Relaxed surfaces of WSe4Mo (P-6m2)

Miller indices refer to the conventional cell with roughly a = 3.3 Å, c = 13.1 Å. A slab's termination, or an adsorbate's site, needn't be the most stable one. Unless it was free, the lattice is the bulk crystal's, which may come from another functional.

A (11-28) slab (20 Mo, 80 Se and 20 W atoms), relaxed in r2SCAN+rVV10:
120
Lattice="11.4484 0 0 0 18.6207 0 0 0 26.4118" pbc="T T F"
Se 3.102 4.167 6.899
Se 10.722 13.459 6.86
Se 4.913 13.065 7.243
Se 0.028 1.067 7.33
Se 8.755 3.815 7.276
Se 7.639 10.35 7.304
Se 5.687 1.833 7.507
Se 1.862 11.094 7.489
Mo 1.221 3.119 7.825
W 8.855 12.399 7.803
Se 10.449 9.178 8.482
Se 4.75 9.268 8.457
Se 2.843 18.539 8.486
Se 8.591 18.618 8.476
Mo 3.339 2.289 8.644
Mo 9.626 2.272 8.642
W 5.801 11.538 8.633
W 10.967 11.546 8.638
Se 5.676 3.429 9.205
Se 1.849 12.705 9.193
Se 7.587 8.006 9.715
Se 1.896 8.094 9.661
Se 11.437 17.347 9.726
Se 5.74 17.443 9.673
Mo 0.948 1.044 9.81
Mo 6.745 1.117 9.766
W 8.55 10.325 9.796
W 2.91 10.388 9.76
Se 0.029 3.517 9.887
Se 7.639 12.811 9.861
Se 8.6 2.349 10.916
Se 4.736 6.902 10.858
Se 10.486 6.898 10.859
W 5.709 9.248 10.859
W 11.437 9.252 10.857
Se 4.757 11.649 10.903
Se 2.887 16.238 10.86
Se 8.583 16.236 10.86
Mo 3.835 18.596 10.866
Mo 9.558 18.573 10.873
Se 2.822 2.338 11.002
Se 10.431 11.612 10.994
Se 1.896 5.723 12.023
Se 7.603 5.716 12.022
W 2.823 8.078 12.029
W 8.558 8.051 12.047
Se 1.887 10.435 12.042
Se 0.005 15.038 12.017
Se 5.728 15.046 12.018
Mo 6.666 17.394 12.038
Se 5.737 1.134 12.055
Se 11.434 1.066 12.121
Se 7.586 10.373 12.112
Mo 0.956 17.37 12.054
Se 4.743 4.548 13.202
Se 10.484 4.555 13.204
W 5.696 6.89 13.206
W 11.441 6.89 13.206
Se 4.743 9.231 13.21
Se 10.484 9.224 13.208
Se 2.878 13.865 13.189
Se 8.584 13.863 13.203
Mo 3.83 16.2 13.206
Mo 9.541 16.2 13.206
Se 2.878 18.535 13.223
Se 8.584 18.537 13.209
Se 7.586 3.406 14.3
Se 11.434 12.713 14.291
Se 1.887 3.344 14.37
W 2.823 5.701 14.383
W 8.558 5.728 14.365
Se 1.896 8.056 14.389
Se 7.603 8.063 14.39
Se 5.737 12.645 14.357
Mo 0.956 15.03 14.358
Mo 6.666 15.006 14.374
Se 0.005 17.361 14.395
Se 5.728 17.353 14.394
Se 10.431 2.167 15.418
Se 2.822 11.441 15.41
Se 4.757 2.13 15.509
Se 8.6 11.43 15.496
Mo 3.835 13.804 15.545
Mo 9.558 13.827 15.539
W 5.709 4.531 15.553
W 11.437 4.527 15.555
Se 4.736 6.877 15.554
Se 10.486 6.881 15.553
Se 2.887 16.162 15.552
Se 8.583 16.164 15.552
Se 0.029 10.262 16.525
Se 7.639 0.968 16.551
W 8.55 3.454 16.616
Mo 0.948 12.735 16.602
Mo 6.745 12.662 16.645
W 2.91 3.391 16.652
Se 7.587 5.773 16.697
Se 5.74 14.957 16.739
Se 11.437 15.053 16.686
Se 1.896 5.685 16.751
Se 1.849 1.074 17.219
Se 5.676 10.35 17.207
W 5.801 2.242 17.779
W 10.967 2.233 17.774
Mo 3.339 11.491 17.768
Mo 9.626 11.507 17.77
Se 10.449 4.601 17.93
Se 8.591 13.782 17.936
Se 2.843 13.86 17.926
Se 4.75 4.511 17.955
W 8.855 1.38 18.609
Mo 1.221 10.66 18.587
Se 1.862 2.685 18.923
Se 5.687 11.946 18.905
Se 7.639 3.429 19.108
Se 8.755 9.964 19.136
Se 0.028 12.712 19.081
Se 4.913 0.714 19.169
Se 3.102 9.612 19.513
Se 10.722 0.32 19.552

A (10-13) slab (10 Mo, 40 Se and 10 W atoms), relaxed in r2SCAN+rVV10 with the first 20 atoms held:
60
Lattice="6.6097 0 0 1.6524 15.6748 0 0 0 26.7125" pbc="T T F"
Se 3.305 13.408 12.159
Se 6.61 13.408 12.159
Se 1.652 5.304 12.555
Se 4.957 5.304 12.555
Se 1.652 9.057 12.731
Se 4.957 9.057 12.731
W 3.305 10.971 12.844
W 6.61 10.971 12.844
Se 3.305 0.964 13.134
Se 6.61 0.964 13.134
Mo 1.652 2.873 13.243
Mo 4.957 2.873 13.243
Se 1.652 11.841 14.553
Se 4.957 11.841 14.553
Se 3.305 3.736 14.949
Se 6.61 3.736 14.949
Se 3.305 7.489 15.126
Se 6.61 7.489 15.126
W 1.652 9.404 15.239
W 4.957 9.404 15.239
Se 4.957 15.203 6.537
Se 1.287 7.438 6.7
Se 5.322 7.44 6.7
Se 1.653 12.358 7.834
Se 4.957 12.012 7.959
Se 6.61 4.121 8.243
W 3.549 14.04 8.203
W 6.366 14.04 8.203
Se 3.305 4.231 8.294
Mo 1.536 6.037 8.556
Mo 5.073 6.037 8.556
Se 1.653 15.047 9.602
Se 4.957 15.049 9.971
Se 3.304 6.932 10.133
Se 6.61 7.01 10.22
Se 3.278 10.654 10.337
Se 6.636 10.656 10.336
W 1.653 12.584 10.424
W 4.957 12.565 10.422
Se 1.652 2.574 10.728
Se 4.957 2.573 10.729
Mo 6.61 4.487 10.823
Mo 3.305 4.467 10.857
Se 3.323 14.996 15.509
Se 6.591 14.993 15.502
Mo 3.305 1.319 15.608
Mo 6.609 1.289 15.652
Se 3.297 10.295 16.961
Se 6.618 10.295 16.961
Se 1.671 2.176 17.423
Se 4.938 2.16 17.429
Se 4.957 5.954 17.516
W 3.371 7.879 17.582
W 6.543 7.879 17.582
Mo 3.64 15.494 17.835
Mo 6.271 15.48 17.83
Se 1.652 6.864 18.968
Se 1.651 14.608 18.982
Se 4.957 8.7 19.317
Se 4.954 14.322 19.503

A (10-13) slab (10 Mo, 40 Se and 10 W atoms), relaxed in r2SCAN+rVV10 with the first 20 atoms held:
60
Lattice="6.6097 0 0 1.6524 15.6748 0 0 0 26.7125" pbc="T T F"
Se 3.305 13.408 12.159
Se 6.61 13.408 12.159
Se 1.652 5.304 12.555
Se 4.957 5.304 12.555
Se 1.652 9.057 12.731
Se 4.957 9.057 12.731
W 3.305 10.971 12.844
W 6.61 10.971 12.844
Se 3.305 0.964 13.134
Se 6.61 0.964 13.134
Mo 1.652 2.873 13.243
Mo 4.957 2.873 13.243
Se 1.652 11.841 14.553
Se 4.957 11.841 14.553
Se 3.305 3.736 14.949
Se 6.61 3.736 14.949
Se 3.305 7.489 15.126
Se 6.61 7.489 15.126
W 1.652 9.404 15.239
W 4.957 9.404 15.239
Se 4.957 15.175 6.539
Se 1.313 7.427 6.714
Se 5.304 7.43 6.712
Se 1.653 12.352 7.828
Se 4.957 11.993 7.952
Se 6.61 4.11 8.247
W 3.553 14.025 8.212
W 6.36 14.024 8.213
Se 3.308 4.228 8.294
Mo 1.532 6.03 8.559
Mo 5.08 6.032 8.559
Se 1.652 15.05 9.592
Se 4.957 15.057 9.973
Se 3.306 6.932 10.129
Se 6.611 7.004 10.227
Se 3.278 10.653 10.338
Se 6.637 10.654 10.337
W 1.653 12.582 10.425
W 4.957 12.567 10.416
Se 1.655 2.571 10.728
Se 4.957 2.571 10.728
Mo 6.61 4.48 10.83
Mo 3.305 4.465 10.858
Se 3.331 14.999 15.486
Se 6.582 14.996 15.48
Mo 3.304 1.316 15.622
Mo 6.609 1.287 15.647
Se 3.295 10.287 16.967
Se 6.62 10.287 16.967
Se 1.655 2.178 17.417
Se 4.952 2.166 17.422
Se 4.957 5.957 17.512
W 3.344 7.87 17.582
W 6.57 7.87 17.582
Mo 3.583 15.498 17.822
Mo 6.331 15.487 17.817
Se 1.654 14.101 18.551
Se 1.652 6.823 18.978
Se 4.957 8.673 19.306
Se 4.956 14.604 19.617

A (10-14) slab (12 Mo, 48 Se and 12 W atoms), relaxed in r2SCAN+rVV10 with the first 26 atoms held:
72
Lattice="6.6097 0 0 0 17.4081 0 0 0 27.6997" pbc="T T F"
Se 0 2.423 11.705
Se 3.305 2.423 11.705
Se 1.652 15.453 11.682
Se 4.957 15.453 11.682
Mo 0 17.328 12.053
Mo 3.305 17.328 12.053
Se 0 6.116 12.397
Se 3.305 6.116 12.397
Se 1.652 10.505 12.428
Se 4.957 10.505 12.428
W 1.652 7.997 12.772
W 4.957 7.997 12.772
Se 0 13.57 13.838
Se 3.305 13.57 13.838
Se 1.652 0.541 13.861
Se 4.957 0.541 13.861
Mo 1.652 15.446 14.209
Mo 4.957 15.446 14.209
Se 1.652 4.234 14.553
Se 4.957 4.234 14.553
Se 0 8.623 14.584
Se 3.305 8.623 14.584
W 0 6.115 14.928
W 3.305 6.115 14.928
Se 0 16.067 16.018
Se 3.305 16.067 16.018
Se 0 5.212 6.179
Se 1.583 13.284 6.937
Se 5.027 13.284 6.937
Se 1.641 1.823 7.322
Se 4.969 1.823 7.322
Mo 0 3.656 7.822
Mo 3.305 3.581 7.897
Se 0 9.816 7.997
Se 3.305 10.007 8.034
W 1.49 11.715 8.582
W 5.12 11.715 8.582
Se 0 17.333 9.527
Se 3.305 17.344 9.521
Se 1.646 4.364 9.571
Se 4.964 4.364 9.571
Mo 1.638 1.812 9.893
Mo 4.972 1.812 9.893
Se 1.659 8.012 10.236
Se 4.95 8.012 10.236
Se 3.305 12.441 10.216
Se 0 12.49 10.395
W 0 9.886 10.615
W 3.305 9.886 10.624
Se 1.652 11.668 15.99
Se 4.957 11.668 15.99
Mo 3.305 13.547 16.375
Mo 0 13.58 16.351
Se 0 2.285 16.629
Se 3.305 2.284 16.63
Se 1.654 6.741 16.746
Se 4.956 6.741 16.746
W 1.653 4.233 17.089
W 4.957 4.233 17.089
Se 0 9.814 18.125
Se 1.659 14.159 18.198
Se 4.95 14.159 18.198
Mo 1.634 11.677 18.464
Mo 4.976 11.677 18.464
Se 0 4.862 18.95
W 0 2.425 18.995
W 3.305 2.426 18.996
Se 3.305 4.862 18.95
Se 3.305 10.305 19.563
Se 1.652 0.831 19.828
Se 4.957 0.831 19.828
Se 0 12.241 20.262
